Relaxed structures from a DFT study of interstitial Cu at the As core of the 90° Shockley partial in GaAs (F-43m)

They can include metastable forms and reference structures, such as a clean host or a free molecule. Learned potentials proposed many of the starting structures, and made any amorphous part.

The defect in the dipole's cell (As288CuGa288, charge +3), relaxed in r2SCAN:
577
Lattice="19.6274 -19.6999 0.0151 21.968 19.6999 -0.0305 0 0 16.0337" pbc="T T T"
Ga 18.002 -12.71 0.008
As 10.98 -10.263 0.018
As 17.97 -10.251 0.007
As 24.881 -10.231 0.001
Ga 20.29 -9.434 0.005
As 20.325 -6.975 0.006
As 27.206 -6.984 0.004
Ga 22.642 -6.155 0.003
Ga 29.51 -6.206 0.021
Ga 8.603 -6.132 0.013
Ga 15.704 -6.15 0.001
As 8.513 -3.668 0.016
As 15.827 -3.691 -0.001
As 22.759 -3.692 0.002
As 29.584 -3.742 0.037
Ga 3.821 -2.873 0.007
Ga 18.188 -2.875 0.003
Ga 25.081 -2.887 0
As 18.52 -0.428 0.002
Ga 1.122 0.423 0.004
As 35.447 2.805 0.012
As 21.132 2.874 -0.001
As 14.348 2.999 -0.003
As 28.101 2.953 0
Ga 23.456 3.722 -0.004
Ga 16.638 3.752 -0.002
As 30.588 6.117 0.02
As 16.707 6.184 0.006
As 23.571 6.171 -0.002
Ga 32.94 6.949 -0.001
Ga 19.001 6.992 -0.002
Ga 25.897 6.982 -0.001
As 12.134 9.413 -0.011
As 19.024 9.437 0
As 25.946 9.44 -0.003
Ga 14.434 10.2 0.025
Ga 21.321 10.266 -0.009
Ga 28.273 10.255 0.006
As 21.287 12.72 -0.015
As 28.252 12.721 -0.01
Ga 16.698 13.455 -0.012
Ga 23.589 13.542 -0.017
Ga 18.865 16.791 -0.025
As 3.473 -0.418 0.057
Ga 7.898 0.425 0.068
Ga 27.662 0.51 0.122
Ga 30.602 3.653 0.136
As 14.413 12.637 0.064
Ga 31.895 -3.026 0.206
Ga 13.898 0.617 0.247
As 32.436 -0.632 0.698
Ga 11.621 0.617 1.335
As 34.728 -0.628 1.735
Ga 12.18 -6.068 1.946
As 12.238 -3.58 1.862
As 10.964 2.934 1.904
As 16.987 -16.819 2.005
Ga 19.291 -15.98 2.009
As 19.171 -13.531 2.008
As 26.043 -13.5 1.99
Ga 14.476 -12.745 2.014
Ga 21.475 -12.71 2.007
As 14.469 -10.265 2.008
As 21.44 -10.257 2.007
As 28.307 -10.254 1.992
Ga 30.617 -9.508 2.003
Ga 9.819 -9.402 2.027
Ga 16.804 -9.437 2.014
Ga 23.741 -9.432 2.008
As 30.611 -7.081 2.01
As 16.843 -6.969 2.019
As 23.768 -6.98 2.008
As 9.831 -6.91 2.013
Ga 19.18 -6.157 2.013
Ga 26.073 -6.181 2.006
As 5.03 -3.676 2.02
As 19.304 -3.696 2.019
As 26.159 -3.72 2.009
Ga 28.461 -2.951 2.025
Ga 35.12 -3.045 2.002
Ga 21.64 -2.864 2.008
Ga 14.675 -2.828 1.983
As 28.779 -0.483 1.992
As 21.939 -0.411 1.995
Ga 17.482 0.426 2.023
Ga 24.277 0.437 1.976
Ga 39.301 0.433 1.965
As 4.238 2.875 1.997
As 17.708 2.874 2.005
As 24.604 2.882 2.002
Ga 34.172 3.581 2.013
Ga 20.013 3.706 2.005
Ga 6.489 3.764 1.961
Ga 13.21 3.823 1.979
As 34.102 6.074 1.994
As 13.267 6.238 2.005
As 20.123 6.157 2.003
As 27.076 6.162 2.008
Ga 29.433 6.943 2.049
Ga 8.701 7.016 1.95
Ga 15.575 6.982 2.011
Ga 22.428 6.994 2.005
As 15.583 9.415 2.024
As 22.471 9.449 1.999
As 29.462 9.428 2.011
Ga 17.874 10.236 2.006
Ga 24.784 10.273 1.999
As 17.841 12.683 2.003
As 24.765 12.732 1.991
Ga 20.125 13.52 1.992
Ga 27.083 13.56 1.996
As 20.019 15.974 1.978
Ga 22.299 16.813 1.974
As 21.99 19.272 1.975
Ga 32.899 -6.313 2.109
Ga 7.35 -2.812 2.058
As 15.177 -0.408 2.066
Ga 4.642 0.432 2.054
Ga 26.95 3.711 2.124
As 32.87 -3.882 2.228
As 7.031 -0.355 2.197
As 31.717 2.769 2.155
Ga 31.039 0.396 2.433
As 11.759 -0.372 3.672
Ga 11.174 -2.773 3.919
As 38.099 -0.433 3.901
Ga 35.717 0.414 3.863
Ga 9.855 3.812 3.935
As 9.844 6.238 3.949
As 20.441 -16.822 4.013
Ga 22.728 -15.985 4.014
As 15.68 -13.543 4.012
As 22.617 -13.539 4.012
Ga 18.002 -12.716 4.012
Ga 24.906 -12.716 4.008
As 10.984 -10.266 4.025
As 17.973 -10.259 4.013
As 24.865 -10.272 4.01
Ga 27.16 -9.478 4.001
Ga 13.308 -9.395 4.005
Ga 20.292 -9.441 4.012
As 20.328 -6.983 4.012
As 27.16 -7.045 4.01
As 13.327 -6.906 3.985
Ga 29.47 -6.34 4.013
Ga 22.641 -6.157 4.011
Ga 15.684 -6.118 4.021
Ga 8.676 -6.023 4.024
As 29.465 -3.923 4.008
As 36.252 -3.773 4.023
As 22.756 -3.7 4.01
As 15.777 -3.649 4.032
As 8.698 -3.511 4.026
Ga 3.797 -2.885 4.013
Ga 18.158 -2.856 4.02
Ga 25.067 -2.879 4.012
As 3.464 -0.428 4.014
As 25.334 -0.424 3.989
Ga 1.141 0.428 3.991
Ga 20.845 0.427 4.031
Ga 27.635 0.393 3.952
As 14.287 2.881 3.966
As 21.136 2.875 4.009
As 35.427 2.854 3.994
As 7.573 2.992 3.987
Ga 16.584 3.692 4.005
Ga 23.462 3.717 4.015
Ga 37.764 3.702 3.974
As 16.681 6.141 4.013
As 23.585 6.174 4.005
Ga 32.944 6.944 4.009
Ga 12.136 7.02 4.007
Ga 18.98 6.964 4.007
Ga 25.91 7.003 4.014
As 12.13 9.445 4.011
As 19.014 9.414 4.005
As 25.966 9.467 4.001
Ga 14.442 10.189 4.035
Ga 21.31 10.252 4.003
Ga 28.3 10.296 4.008
As 21.279 12.707 3.996
As 28.309 12.78 3.994
Ga 16.697 13.476 4.013
Ga 23.58 13.531 3.992
As 23.467 15.986 3.981
Ga 18.865 16.814 3.972
As 18.496 -0.41 4.069
Ga 14.061 0.419 4.06
As 28.154 2.816 4.063
Ga 30.576 3.619 4.146
As 30.596 6.099 4.074
As 14.431 12.616 4.072
Ga 31.679 -3.054 4.225
Ga 8.053 0.609 4.259
As 31.163 -0.646 4.748
Ga 10.324 0.612 5.353
As 28.871 -0.629 5.781
As 34.802 -0.484 5.905
Ga 39.262 0.422 5.919
As 10.941 2.931 5.916
As 16.966 -16.825 6.012
Ga 19.277 -15.991 6.016
As 19.162 -13.539 6.02
As 26.043 -13.5 6.025
Ga 14.513 -12.702 6.016
Ga 21.468 -12.719 6.019
As 21.432 -10.265 6.019
As 28.309 -10.256 6.006
As 14.488 -10.236 6.006
Ga 30.612 -9.485 6.032
Ga 9.819 -9.402 6.028
Ga 16.819 -9.425 6.015
Ga 23.733 -9.443 6.013
As 30.608 -7.056 6.039
As 16.856 -6.965 6.011
As 23.757 -6.993 6.016
As 9.832 -6.911 6.026
Ga 19.189 -6.154 6.015
Ga 26.062 -6.205 6.015
Ga 12.178 -6.066 6.009
As 26.131 -3.757 6.018
As 5.009 -3.701 6.01
As 19.313 -3.697 6.013
As 12.23 -3.574 6.005
Ga 28.432 -3.033 5.994
Ga 21.647 -2.865 6.017
Ga 35.092 -2.95 6.005
Ga 7.322 -2.835 6.012
As 21.967 -0.416 6.022
Ga 4.492 0.436 6.037
Ga 24.286 0.443 6.01
As 4.233 2.886 6.006
As 17.689 2.866 6.015
As 24.607 2.886 6.014
Ga 13.231 3.729 5.975
Ga 20.005 3.695 6.011
Ga 26.961 3.708 6.021
Ga 34.242 3.691 6.034
Ga 6.498 3.765 6.018
As 13.254 6.171 5.997
As 20.118 6.15 6.011
As 27.071 6.166 6.014
As 34.159 6.151 6.008
Ga 8.706 7.008 5.97
Ga 15.556 6.959 6.017
Ga 22.426 6.984 6.009
Ga 29.415 6.976 6.047
As 15.578 9.396 6.034
As 22.468 9.44 6.006
As 29.457 9.45 6.019
Ga 17.872 10.219 6.009
Ga 24.782 10.263 6.005
As 17.848 12.663 6.003
As 24.757 12.721 5.996
Ga 20.124 13.527 5.996
Ga 27.074 13.54 5.993
As 20.019 15.985 5.98
Ga 22.3 16.824 5.982
As 21.989 19.283 5.956
Ga 32.906 -6.3 6.082
Ga 14.641 -2.797 6.059
As 6.787 -0.415 6.097
Ga 17.328 0.425 6.075
As 31.915 2.821 6.148
As 32.88 -3.866 6.151
As 14.931 -0.345 6.198
Ga 32.577 0.439 6.421
As 10.193 -0.401 7.677
Ga 10.832 -2.799 7.92
As 25.502 -0.419 7.941
Ga 27.891 0.426 7.896
Ga 35.946 0.386 7.869
Ga 9.869 3.781 7.935
As 20.435 -16.824 8.022
Ga 22.725 -15.988 8.026
As 15.682 -13.532 8.024
As 22.623 -13.535 8.023
Ga 18.003 -12.708 8.026
Ga 24.904 -12.675 8.018
As 10.984 -10.256 8.035
As 17.972 -10.249 8.024
As 24.879 -10.234 8.019
Ga 13.317 -9.421 8.014
Ga 20.291 -9.433 8.023
Ga 27.182 -9.437 8.01
As 20.327 -6.974 8.024
As 27.204 -6.989 8.02
As 13.358 -6.947 7.993
Ga 22.644 -6.152 8.022
Ga 29.51 -6.208 8.038
Ga 8.604 -6.13 8.031
Ga 15.707 -6.147 8.02
As 29.57 -3.751 8.033
As 36.246 -3.802 7.988
As 8.514 -3.667 8.033
As 15.829 -3.688 8.019
As 22.766 -3.691 8.022
Ga 3.821 -2.872 8.024
Ga 18.19 -2.873 8.025
Ga 25.086 -2.863 8.016
As 18.524 -0.427 8.024
As 38.243 -0.441 7.955
Ga 1.122 0.423 8.021
Ga 20.85 0.426 8.013
As 35.452 2.82 8.014
As 7.624 2.891 8.001
As 21.132 2.873 8.016
As 28.18 2.863 7.988
As 14.345 3 8.014
Ga 23.46 3.715 8.013
Ga 37.762 3.712 7.999
Ga 16.635 3.753 8.016
As 30.601 6.108 8.038
As 9.837 6.21 7.969
As 16.705 6.184 8.023
As 23.576 6.168 8.015
Ga 12.136 6.985 7.999
Ga 18.999 6.993 8.015
Ga 25.902 6.985 8.016
Ga 32.94 6.957 8.01
As 12.132 9.414 8.009
As 19.024 9.438 8.017
As 25.946 9.444 8.012
Ga 14.435 10.193 8.037
Ga 21.319 10.268 8.008
Ga 28.273 10.259 8.023
As 21.287 12.722 8.002
As 28.252 12.725 8.007
Ga 16.697 13.456 8
Ga 23.589 13.545 8
As 23.483 16.001 7.988
Ga 18.865 16.795 7.986
As 3.473 -0.417 8.075
Ga 7.898 0.426 8.086
Ga 30.583 3.628 8.088
As 14.415 12.628 8.069
Ga 31.882 -3.034 8.207
Ga 13.896 0.617 8.264
As 32.458 -0.644 8.682
Ga 11.62 0.617 9.355
As 34.736 -0.631 9.738
As 12.238 -3.58 9.88
As 28.809 -0.47 9.944
As 10.963 2.934 9.921
As 16.983 -16.819 10.024
Ga 19.288 -15.981 10.029
As 19.17 -13.531 10.027
As 26.043 -13.5 10.008
Ga 14.474 -12.746 10.028
Ga 21.475 -12.709 10.025
As 14.47 -10.265 10.025
As 21.441 -10.256 10.024
As 28.306 -10.253 10.012
Ga 30.614 -9.503 10.025
Ga 9.819 -9.402 10.043
Ga 16.805 -9.436 10.031
Ga 23.743 -9.43 10.025
As 30.607 -7.074 10.033
As 16.845 -6.968 10.037
As 23.773 -6.977 10.024
As 9.832 -6.909 10.031
Ga 19.183 -6.155 10.031
Ga 26.078 -6.171 10.02
Ga 12.18 -6.068 9.964
As 5.03 -3.675 10.038
As 19.311 -3.693 10.038
As 26.176 -3.712 10.019
Ga 35.13 -3.048 10.007
Ga 21.65 -2.859 10.025
Ga 28.481 -2.928 10.03
Ga 14.674 -2.828 10.001
As 21.979 -0.41 10.008
Ga 17.479 0.427 10.04
Ga 24.34 0.429 9.961
Ga 39.293 0.432 9.973
As 4.238 2.875 10.014
As 17.706 2.876 10.021
As 24.624 2.877 10.003
Ga 34.157 3.576 10.011
Ga 20.011 3.707 10.018
Ga 26.986 3.685 10.002
Ga 6.489 3.765 9.979
Ga 13.209 3.824 9.997
As 27.08 6.149 10.011
As 34.103 6.072 10.004
As 13.266 6.239 10.023
As 20.122 6.158 10.018
Ga 29.428 6.946 10.044
Ga 8.7 7.017 9.969
Ga 15.574 6.983 10.029
Ga 22.427 6.995 10.015
As 15.582 9.417 10.041
As 29.462 9.43 10.026
As 22.47 9.45 10.014
Ga 17.873 10.237 10.022
Ga 24.784 10.275 10.013
As 17.839 12.684 10.016
As 24.764 12.734 10.007
Ga 20.124 13.522 10.007
Ga 27.083 13.562 10.013
As 20.017 15.976 9.992
Ga 22.297 16.814 9.991
As 21.985 19.272 9.99
Ga 32.905 -6.333 10.114
Ga 7.35 -2.811 10.076
As 15.175 -0.408 10.083
Ga 4.642 0.432 10.072
As 31.708 2.775 10.131
As 32.889 -3.91 10.207
As 7.031 -0.355 10.215
Ga 31.07 0.396 10.376
As 11.758 -0.373 11.69
Ga 11.173 -2.773 11.936
As 38.1 -0.435 11.915
Ga 27.696 0.407 11.913
Ga 35.716 0.4 11.872
As 20.442 -16.822 12.03
Ga 22.729 -15.983 12.032
As 15.674 -13.549 12.028
As 22.618 -13.537 12.03
Ga 18 -12.719 12.03
Ga 24.908 -12.712 12.026
As 10.982 -10.274 12.041
As 17.973 -10.261 12.03
As 24.868 -10.267 12.027
Ga 27.162 -9.47 12.02
Ga 13.306 -9.4 12.021
Ga 20.293 -9.44 12.029
As 20.334 -6.982 12.03
As 27.163 -7.034 12.027
As 13.327 -6.91 12.002
Ga 29.468 -6.316 12.037
Ga 22.648 -6.152 12.028
Ga 15.683 -6.12 12.037
Ga 8.675 -6.024 12.041
As 29.478 -3.89 12.03
As 36.252 -3.778 12.036
As 15.777 -3.651 12.048
As 22.773 -3.694 12.026
As 8.698 -3.512 12.044
Ga 3.795 -2.885 12.031
Ga 18.159 -2.856 12.034
Ga 25.089 -2.869 12.021
As 3.461 -0.428 12.031
As 25.386 -0.417 11.999
Ga 1.137 0.428 12.007
Ga 20.855 0.426 12.028
As 28.126 2.841 12.029
As 35.406 2.838 12.001
As 14.287 2.882 11.983
As 21.138 2.875 12.017
As 7.574 2.992 12.004
Ga 16.584 3.694 12.022
Ga 23.464 3.716 12
Ga 37.755 3.696 11.994
Ga 9.856 3.813 11.953
As 16.68 6.143 12.031
As 9.844 6.239 11.966
As 23.585 6.173 12.013
Ga 32.936 6.933 12.014
Ga 12.136 7.022 12.025
Ga 18.98 6.966 12.022
Ga 25.912 7 12.006
As 12.13 9.446 12.029
As 19.013 9.415 12.022
As 25.966 9.465 12.012
Ga 21.31 10.253 12.018
Ga 28.298 10.296 12.02
As 21.277 12.708 12.012
As 28.308 12.779 12.012
Ga 16.697 13.472 12.028
Ga 23.578 13.531 12.009
As 23.465 15.986 11.998
Ga 18.865 16.811 11.988
As 18.502 -0.41 12.081
Ga 14.06 0.419 12.078
Ga 30.536 3.619 12.103
As 30.588 6.098 12.077
Ga 14.442 10.19 12.054
As 14.429 12.617 12.09
Ga 31.728 -3.098 12.198
Ga 8.053 0.609 12.276
As 31.309 -0.691 12.619
Ga 10.324 0.612 13.371
As 29.087 -0.545 13.707
As 34.851 -0.499 13.939
Ga 39.26 0.418 13.937
As 10.942 2.931 13.933
As 16.964 -16.828 14.028
Ga 19.277 -15.991 14.032
As 19.163 -13.537 14.036
As 26.044 -13.499 14.041
Ga 14.497 -12.728 14.032
Ga 21.471 -12.714 14.036
As 14.477 -10.255 14.022
As 21.439 -10.258 14.035
As 28.311 -10.253 14.023
Ga 30.612 -9.48 14.049
Ga 9.819 -9.407 14.043
Ga 16.812 -9.436 14.031
Ga 23.741 -9.43 14.029
As 16.852 -6.973 14.027
As 23.774 -6.975 14.034
As 9.831 -6.915 14.043
Ga 19.187 -6.158 14.03
Ga 26.082 -6.173 14.033
Ga 12.177 -6.069 14.025
As 5.008 -3.703 14.027
As 19.313 -3.699 14.027
As 26.179 -3.71 14.034
As 12.23 -3.576 14.021
Ga 28.496 -2.969 14.041
Ga 35.103 -2.966 14.028
Ga 21.649 -2.867 14.024
Ga 7.32 -2.835 14.029
As 21.966 -0.416 14.027
Ga 24.278 0.456 13.982
As 4.235 2.886 14.022
As 17.692 2.866 14.03
As 24.587 2.894 14.019
Ga 13.233 3.728 13.992
Ga 20.009 3.695 14.022
Ga 26.924 3.726 13.979
Ga 6.499 3.766 14.035
As 34.128 6.113 14.023
As 13.256 6.17 14.013
As 20.119 6.15 14.026
As 27.061 6.176 14.022
Ga 8.707 7.01 13.986
Ga 15.556 6.962 14.036
Ga 22.427 6.983 14.018
Ga 29.407 6.972 14.046
As 22.469 9.439 14.021
As 29.455 9.446 14.034
Ga 17.872 10.22 14.026
Ga 24.783 10.258 14.019
As 17.846 12.664 14.022
As 24.756 12.718 14.012
Ga 20.123 13.526 14.014
Ga 27.073 13.539 14.01
As 20.017 15.984 13.999
Ga 22.298 16.822 14
As 21.988 19.282 13.973
As 30.61 -7.048 14.056
Ga 32.91 -6.297 14.107
Ga 14.64 -2.798 14.074
As 6.786 -0.415 14.113
Ga 4.491 0.436 14.053
Ga 17.329 0.425 14.085
Ga 34.246 3.645 14.062
As 15.578 9.4 14.054
As 32.883 -3.864 14.174
As 14.932 -0.345 14.213
As 31.807 2.737 14.154
Ga 32.605 0.362 14.412
Cu 29.639 1.444 14.874
As 10.192 -0.402 15.694
Ga 10.832 -2.799 15.936
Ga 35.96 0.375 15.911
As 20.437 -16.823 16.037
Ga 22.726 -15.987 16.041
As 15.678 -13.537 16.041
As 22.624 -13.534 16.039
Ga 24.905 -12.673 16.034
Ga 13.315 -9.427 16.03
Ga 27.183 -9.434 16.026
As 13.355 -6.952 16.008
As 36.245 -3.804 16.019
As 25.401 -0.42 15.967
As 38.255 -0.443 15.982
Ga 20.843 0.428 16.018
As 7.624 2.89 16.017
Ga 37.764 3.71 16.014
Ga 9.87 3.781 15.951
As 9.838 6.21 15.985
Ga 12.138 6.984 16.014
As 23.483 15.999 16.005
